Relaxed structures from a DFT study of Ru2B3 (P63/mmc)

They can include metastable forms and reference structures, such as a clean host or a free molecule. Learned potentials proposed many of the starting structures, and made any amorphous part.

A crystal (Ru2B3), relaxed in rev-vdW-DF2:
{"group": "P6_3/mmc", "cell": {"a": 2.911, "c": 12.808}, "sites": [["B", "2d", "1/3", "2/3", 0.75], ["B", "4f", "1/3", "2/3", 0.5306], ["Ru", "4f", "1/3", "2/3", 0.14]]}
